Relaxed structures: Pm-3m ScAl3(111) on P-62m Pt2Ge(11-21)

4 cells of ScAl3(111) on 2 of Pt2Ge(11-21), with [1-21] along [11-2-6]; the film is strained by +0.8% and −2.2% in the plane and +0.6% along its normal. The learned potential PET-MAD placed the film on the substrate, for up to three pairs of terminations. DFT then relaxed up to 6 Å on each side of the interface, with the rest of the substrate held and the rest of the film rigid, and the same atoms of each slab alone.

The interface (60 Al, 30 Ge, 60 Pt and 20 Sc atoms), relaxed in r2SCAN+rVV10:
170
Lattice="-6.2832 7.478 0 -8.9001 -7.478 0 0 0 35.84" pbc="T T F"
Ge -14.57 -0.721 6.73
Ge -6.979 -0.721 6.73
Pt -12.992 -2.595 7.013
Pt -5.4 -2.595 7.013
Pt -8.419 -5.741 7.284
Ge -6.131 -4.897 7.347
Ge -10.595 -2.288 7.345
Ge -3.003 -2.288 7.345
Pt -9.379 -0.174 7.281
Pt -1.788 -0.175 7.281
Pt -7.11 1.737 7.284
Ge -4.822 2.581 7.347
Pt -9.848 2.682 7.289
Pt -2.256 2.682 7.289
Pt -8.114 -2.889 7.699
Pt -12.24 0.031 7.688
Pt -4.648 0.031 7.688
Pt -6.806 4.59 7.699
Ge -10.164 -5.964 9.166
Ge -8.856 1.514 9.166
Pt -14.789 -0.457 9.297
Pt -7.197 -0.457 9.297
Pt -10.245 -3.321 9.589
Pt -11.451 2.045 9.588
Pt -3.859 2.045 9.588
Pt -8.937 4.157 9.589
Pt -5.399 -2.617 9.743
Pt -4.09 4.861 9.743
Pt -7.934 -5.2 10.095
Pt -10.001 -0.553 10.088
Pt -2.409 -0.553 10.088
Pt -6.626 2.278 10.095
Ge -8.037 -2.539 10.245
Ge -12.589 -0.004 10.236
Ge -4.997 -0.004 10.236
Ge -6.728 4.939 10.245
Ge -11.853 -3.962 11.528
Ge -10.544 3.516 11.528
Pt -8.892 1.548 11.697
Pt -1.3 1.548 11.697
Pt -6.779 -3.517 12.071
Pt -11.859 -1.407 12.071
Pt -4.267 -1.407 12.071
Pt -7.058 -0.635 12.129
Pt -5.47 3.961 12.071
Pt -5.75 6.843 12.129
Pt -9.617 -3.199 12.464
Pt -11.683 1.444 12.464
Pt -4.091 1.444 12.464
Pt -8.309 4.279 12.464
Ge -7.963 -5.578 12.571
Ge -9.612 -0.604 12.616
Ge -2.033 -0.601 12.627
Ge -6.659 1.897 12.584
Ge -13.575 -1.873 13.959
Ge -5.979 -1.876 13.977
Pt -11.847 -3.948 14.208
Pt -10.563 3.528 14.19
Pt -13.468 0.716 14.536
Pt -5.863 0.697 14.546
Pt -9.962 -6.191 14.599
Pt -8.512 -1.507 14.627
Pt -7.188 5.98 14.628
Pt -11.352 -1.115 14.736
Pt -8.647 1.307 14.714
Pt -5.743 3.557 14.829
Pt -7.033 -3.912 14.886
Pt -3.781 -1.204 14.894
Ge -8.28 3.769 15.019
Ge -9.537 -3.794 15.072
Ge -11.078 1.314 15.107
Ge -3.491 1.268 15.075
Ge -8.319 -6.678 16.665
Ge -9.999 -1.415 16.738
Ge -7.018 0.787 16.664
Ge -4.675 4.332 16.838
Ge -6.172 -3.089 16.944
Ge -2.493 -1.287 16.949
Pt -11.154 -3.624 17.228
Pt -12.29 1.817 17.263
Pt -4.684 1.912 17.346
Pt -12.355 -0.989 17.39
Pt -1.824 1.129 17.359
Pt -7.239 3.227 17.352
Pt -9.977 3.978 17.383
Pt -6.391 6.012 17.46
Pt -9.472 1.14 17.62
Pt -4.941 -0.92 17.676
Pt -8.434 -4.298 17.758
Pt -7.822 -1.318 17.796
Al -11.41 0.672 19.319
Al -3.658 0.717 19.319
Al -10.372 -4.877 19.436
Al -9.02 2.766 19.434
Al -3.358 -2.054 19.538
Al -13.588 -1.241 19.539
Al -4.136 3.43 19.494
Al -6.818 4.453 19.547
Al -7.694 -5.796 19.606
Sc -5.534 -3.958 19.605
Sc -10.85 -2.102 19.55
Sc -6.422 1.61 19.571
Sc -1.042 -0.211 19.676
Al -8.186 -2.974 19.807
Al -6.038 -1.154 19.818
Al -8.769 -0.07 19.753
Al -9.366 -6.11 21.939
Al -9.838 -3.329 21.944
Al -12.494 -2.416 21.903
Al -10.329 -0.539 21.933
Al -2.72 -0.52 21.928
Sc -12.982 0.402 21.894
Al -10.724 2.272 21.886
Sc -3.137 2.252 21.892
Al -5.814 3.2 21.895
Sc -8.51 4.172 21.907
Al -7.125 -4.265 21.968
Al -4.917 -2.413 21.959
Sc -7.625 -1.425 22.043
Al -5.375 0.43 21.956
Al -8.039 1.395 21.951
Al -6.29 6.003 21.958
Sc -8.779 -4.574 24.303
Al -11.462 -3.639 24.303
Al -6.554 -2.704 24.303
Al -9.237 -1.769 24.303
Al -11.92 -0.835 24.303
Sc -4.329 -0.834 24.303
Al -14.604 0.1 24.303
Al -7.012 0.1 24.303
Sc -9.695 1.035 24.303
Al -2.103 1.035 24.303
Al -12.378 1.97 24.303
Al -4.787 1.97 24.303
Al -7.47 2.905 24.303
Al -10.153 3.839 24.303
Sc -5.245 4.774 24.303
Al -7.928 5.709 24.303
Sc -5.503 -3.958 26.625
Sc -10.87 -2.088 26.625
Sc -1.053 -0.219 26.625
Sc -6.42 1.651 26.625
Al -7.729 -5.823 26.69
Al -10.398 -4.89 26.69
Al -8.191 -3.035 26.691
Al -3.279 -2.084 26.69
Al -13.557 -1.165 26.691
Al -5.948 -1.151 26.69
Al -8.646 -0.215 26.69
Al -11.314 0.718 26.69
Al -3.741 0.704 26.691
Al -9.107 2.574 26.691
Al -4.196 3.524 26.69
Al -6.864 4.457 26.69
Sc -7.585 -1.483 29.013
Sc -12.952 0.387 29.013
Sc -3.135 2.256 29.013
Sc -8.502 4.126 29.013
Al -9.338 -6.126 29.091
Al -7.155 -4.293 29.091
Al -9.805 -3.355 29.109
Al -12.521 -2.423 29.091
Al -4.888 -2.387 29.091
Al -2.705 -0.554 29.091
Al -10.255 -0.517 29.091
Al -5.355 0.384 29.109
Al -8.071 1.316 29.091
Al -10.721 2.253 29.109
Al -5.805 3.222 29.091
Al -6.271 5.992 29.109

The strained slab of Pm-3m ScAl3(111) alone (60 Al and 20 Sc atoms), relaxed in r2SCAN+rVV10:
80
Lattice="-6.2832 7.478 0 -8.9001 -7.478 0 0 0 23.04" pbc="T T F"
Al -7.727 -5.82 6.674
Al -10.372 -4.888 6.677
Al -8.19 -3.055 6.678
Al -3.277 -2.081 6.674
Al -13.556 -1.185 6.678
Al -5.922 -1.149 6.677
Al -8.644 -0.212 6.674
Al -11.289 0.72 6.677
Al -3.739 0.684 6.678
Al -9.106 2.554 6.678
Al -4.194 3.527 6.673
Al -6.838 4.459 6.677
Sc -5.495 -3.959 6.837
Sc -10.862 -2.089 6.837
Sc -1.045 -0.22 6.837
Sc -6.412 1.65 6.837
Al -9.341 -6.128 9.123
Al -7.146 -4.284 9.124
Al -9.796 -3.358 9.132
Al -12.513 -2.414 9.124
Al -4.891 -2.388 9.123
Al -10.258 -0.519 9.123
Al -2.696 -0.544 9.124
Al -5.346 0.381 9.132
Al -8.063 1.325 9.124
Al -10.712 2.251 9.132
Al -5.808 3.22 9.123
Al -6.262 5.99 9.132
Sc -7.581 -1.476 9.183
Sc -12.948 0.394 9.183
Sc -3.131 2.263 9.183
Sc -8.498 4.133 9.183
Sc -8.758 -4.593 11.519
Al -11.441 -3.659 11.519
Al -6.533 -2.724 11.519
Al -9.216 -1.789 11.519
Al -11.9 -0.854 11.519
Sc -4.308 -0.854 11.519
Al -14.583 0.081 11.519
Al -6.991 0.08 11.519
Sc -9.675 1.015 11.519
Al -2.083 1.015 11.519
Al -12.358 1.95 11.519
Al -4.766 1.95 11.519
Al -7.45 2.885 11.519
Al -10.133 3.819 11.519
Sc -5.225 4.754 11.519
Al -7.908 5.689 11.519
Sc -5.482 -3.977 13.84
Sc -10.849 -2.108 13.84
Sc -1.032 -0.238 13.84
Sc -6.399 1.631 13.84
Al -7.709 -5.843 13.905
Al -10.377 -4.91 13.905
Al -8.17 -3.054 13.906
Al -3.259 -2.104 13.905
Al -13.537 -1.185 13.906
Al -5.927 -1.171 13.905
Al -8.625 -0.234 13.905
Al -11.294 0.698 13.905
Al -3.72 0.685 13.906
Al -9.087 2.554 13.906
Al -4.175 3.505 13.905
Al -6.844 4.437 13.905
Sc -7.565 -1.503 16.228
Sc -12.931 0.367 16.228
Sc -3.115 2.236 16.228
Sc -8.481 4.106 16.228
Al -9.318 -6.146 16.307
Al -7.134 -4.312 16.306
Al -9.784 -3.375 16.325
Al -12.501 -2.443 16.306
Al -4.868 -2.407 16.307
Al -2.684 -0.573 16.306
Al -10.235 -0.537 16.307
Al -5.334 0.364 16.325
Al -8.051 1.296 16.306
Al -10.701 2.234 16.325
Al -5.784 3.202 16.307
Al -6.251 5.973 16.325
